Relaxed structures from a DFT study of these cases:
- an O vacancy with added H near the interface of amorphous HfO2 on amorphous InGaZn4O7
- an O vacancy near the interface of amorphous HfO2 on amorphous InGaZn4O7

They can include metastable forms and reference structures, such as a clean host or a free molecule. Learned potentials proposed many of the starting structures, and made any amorphous part.

A periodic cell (Ga11Hf40In11O157Zn44), relaxed in r2SCAN:
263
Lattice="11 0 0 0 11 0 0 0 26.5684" pbc="T T T"
O 3.108 6.744 0.615
O 0.004 7.136 0.56
O 9.512 9.448 0.814
In 1.401 2.565 0.867
O 6.383 8.827 0.929
O 2.369 10.002 0.913
Zn 10.806 10.912 0.943
Zn 7.289 7.068 1.144
O 6.113 5.514 1.262
O 5.251 0.002 1.43
O 1.497 4.571 1.428
Zn 5.923 1.841 1.483
In 7.795 10.366 1.66
Zn 2.58 8.205 1.896
O 1.194 9.685 1.851
O 10.761 1.65 1.954
Zn 4.394 5.95 2.007
Zn 3.452 0.196 2.109
Zn 10.147 7.943 2.194
O 7.742 1.379 2.26
O 2.551 1.834 2.473
O 5.264 3.289 2.509
O 8.805 4.121 2.647
Zn 6.829 4.371 2.716
O 8.387 7.268 2.735
Zn 5.408 9.104 2.731
Ga 9.197 2.358 2.776
O 4.163 7.723 2.925
Zn 1.397 5.17 3.235
O 3.4 5.381 3.62
O 0.063 6.525 3.607
O 6.977 9.914 3.614
Zn 0.898 1.817 3.702
In 3.662 3.207 3.779
O 10.204 9.167 3.907
O 4.012 10.486 3.9
In 8.974 5.728 4.107
Zn 5.774 0.28 4.421
O 1.61 3.526 4.387
O 9.904 1.859 4.484
O 2.151 8.331 4.477
O 7.02 4.895 4.605
Zn 8.214 8.78 4.621
Ga 3.541 6.936 4.73
Zn 10.142 10.934 4.729
Ga 0.36 7.952 4.761
O 5.002 2.054 5.007
O 1.27 0.291 5.057
Ga 2.724 10.006 5.108
Zn 6.354 3.362 5.505
O 8.253 7.187 5.672
O 5.042 7.379 5.694
O 10.02 4.967 5.831
Zn 1.012 4.687 5.904
Zn 9.548 3.069 6.099
Zn 6.502 6.138 6.129
O 8.86 10.332 6.079
O 2.395 6.092 6.226
O 5.986 10.843 6.38
Ga 1.179 1.352 6.619
O 0.098 7.922 6.569
O 7.758 2.406 6.712
Zn 5.341 8.975 6.741
Zn 4.671 1.329 6.782
O 3.269 9.479 6.829
Ga 7.683 0.493 6.922
O 0.452 3.002 6.908
O 5.329 4.487 6.885
In 9.455 6.562 7.328
O 2.842 1.121 7.38
Zn 10.218 9.56 7.377
Zn 3.687 5.265 7.509
Zn 1.973 7.666 7.563
O 0.051 0.329 7.671
O 7.623 5.518 7.955
O 6.347 8.333 8.328
In 6.594 3.636 8.421
Ga 2.669 10.464 8.44
O 5.216 2.015 8.521
O 7.706 0.267 8.736
Zn 0.629 3.88 8.707
O 10.702 5.581 8.731
O 3.455 6.902 8.834
O 9.412 8.387 8.751
O 1.435 9.121 8.813
O 2.592 4.147 8.888
Zn 3.307 2.361 9.216
Ga 0.231 0.933 9.417
Zn 4.633 8.349 9.412
Zn 5.76 0.519 9.599
In 6.731 6.448 9.597
O 4.192 10.245 9.576
O 2.036 0.783 9.815
O 10.662 2.602 9.815
In 7.715 9.337 9.783
O 5.327 4.901 10.046
In 10.947 8.944 10.311
Zn 8.277 1.366 10.407
O 7.366 3.125 10.43
O 10.109 10.886 10.381
In 3.273 5.516 10.451
Ga 10.292 5.919 10.465
O 6.044 8.005 10.838
O 8.435 6.13 10.882
O 4.052 2.11 11.059
O 0.554 7.113 11.086
O 6.918 10.989 11.091
Zn 5.564 3.359 11.357
O 8.943 8.874 11.507
In 3.335 10.998 11.51
Zn 8.421 4.274 11.633
O 10.419 4.56 11.737
Zn 10.776 2.631 11.766
O 1.596 9.812 11.944
O 2.276 4.609 12.104
O 3.713 6.881 12.136
Zn 2.075 7.966 12.168
Zn 9.406 10.638 12.231
O 9.09 1.609 12.294
Zn 2.733 2.685 12.406
Zn 8.298 7.384 12.529
Ga 5.175 7.959 12.525
O 4.705 9.744 12.6
Zn 6.38 10.788 12.926
O 1.01 1.845 13.007
Zn 0.592 5.457 13.055
O 5.151 4.013 13.185
O 6.534 7.048 13.419
O 3.711 0.956 13.475
O 8.199 4.128 13.581
Zn 3.505 5.155 13.606
Zn 1.056 10.887 13.679
O 6.549 1.617 13.791
Ga 8.273 2.289 13.843
O 1.383 7.146 13.787
O 9.534 6.697 13.894
O 10.21 10.006 13.884
Zn 6.493 5.104 13.96
Zn 10.743 8.152 14.294
O 7.141 9.602 14.297
O 2.961 3.234 14.419
Zn 4.08 10.278 14.593
Hf 4.811 2.248 14.668
O 10.955 4.305 14.661
O 4.503 8.235 14.775
O 2.178 9.771 14.915
Hf 1.146 2.718 14.996
O 9.314 1.554 15.178
Hf 9.291 5.28 15.331
Hf 8.73 10.355 15.349
Hf 2.57 7.741 15.415
O 3.113 5.785 15.451
Hf 6.495 7.859 15.507
O 7.263 5.912 15.612
O 0.958 0.899 15.656
O 4.768 0.701 16.026
O 5.118 3.774 16.055
O 8.456 8.372 16.109
O 0.625 8.006 16.157
O 8.221 3.791 16.257
O 7.529 0.493 16.531
O 10.203 10.049 16.65
O 1.861 3.325 16.842
Hf 1.284 10.286 16.864
O 5.381 6.551 17.036
O 5.88 9.098 17.019
Hf 3.42 4.638 17.1
O 9.827 6.047 17.133
Hf 8.758 2.075 17.195
O 2.883 8.746 17.219
Hf 6.614 4.731 17.37
Hf 10.049 8.061 17.424
Hf 5.846 0.066 17.644
O 1.951 0.672 18.118
O 10.274 3.529 18.086
Hf 4.471 7.922 18.185
O 10.161 1.052 18.315
O 7.256 2.846 18.317
O 2.993 6.199 18.358
Hf 0.931 2.294 18.522
O 4.905 4.26 18.519
O 0.291 9.383 18.656
O 7.702 5.796 18.766
O 8.745 8.626 18.945
O 7.506 0.258 18.99
O 4.713 9.87 18.957
O 5.081 1.477 19.197
Hf 9.584 5.108 19.188
O 2.322 3.757 19.279
O 0.319 6.823 19.398
Hf 9.371 10.592 19.55
O 5.667 7.452 19.853
Hf 4.208 3.205 20.085
Hf 1.886 5.645 20.094
Hf 7.233 1.997 20.245
Hf 7.683 7.677 20.343
O 8.653 3.624 20.394
Hf 1.044 8.718 20.363
O 0.635 1.962 20.543
Hf 4.327 10.946 20.534
O 2.384 10.267 20.568
O 2.764 7.562 20.656
O 8.98 1.103 20.836
O 10.947 4.638 20.768
O 8.986 6.377 20.984
O 5.918 3.353 21.133
O 10.871 10.303 21.065
O 3.336 1.631 21.214
O 3.619 4.987 21.189
O 8.355 9.497 21.297
O 6.186 0.503 21.352
Hf 10.011 2.704 21.577
Hf 4.72 7.389 21.661
Hf 1.584 0.666 21.843
O 4.711 9.46 21.921
O 10.939 7.947 22.1
O 1.423 5.91 22.342
O 6.688 8.043 22.282
Hf 10.272 5.835 22.463
O 5.849 5.859 22.534
Hf 6.639 10.13 22.629
O 7.904 2.507 22.712
Hf 9.949 9.83 22.886
O 10.856 1.122 22.964
O 1.816 3.26 23.029
Hf 6.584 4.04 22.986
O 1.588 9.706 23.025
Hf 3.042 4.696 23.136
O 10.342 3.89 23.233
O 3.57 7.092 23.311
O 8.323 5.47 23.501
Hf 1.561 7.699 23.456
O 8.351 10.88 23.53
O 4.677 3.435 23.628
O 2.338 0.948 23.829
O 8.79 8.293 23.865
Hf 7.123 7.014 24.104
O 5.838 0.43 24.177
Hf 0.599 2.427 24.487
O 0.032 6.707 24.515
Hf 7.835 1.488 24.658
Hf 4.046 1.869 24.828
O 10.843 9.593 24.803
Zn 9.204 4.113 24.939
O 2.612 5.592 24.942
O 5.584 8.539 24.86
O 7.259 3.529 24.993
O 5.606 5.88 25.132
Hf 1.877 10.386 25.086
O 9.607 2.063 25.153
O 2.388 8.398 25.205
Hf 4.046 7.103 25.371
O 2.463 2.814 25.644
Hf 9.817 8.069 25.7
O 3.775 10.948 25.692
O 0.077 4.091 25.776
O 8.138 6.986 25.946
Hf 5.653 10.246 26.045
O 0.815 0.842 26.087
O 7.408 0.212 26.246
O 5.233 2.439 26.298
Zn 5.954 4.29 26.288
Hf 1.16 5.686 26.379
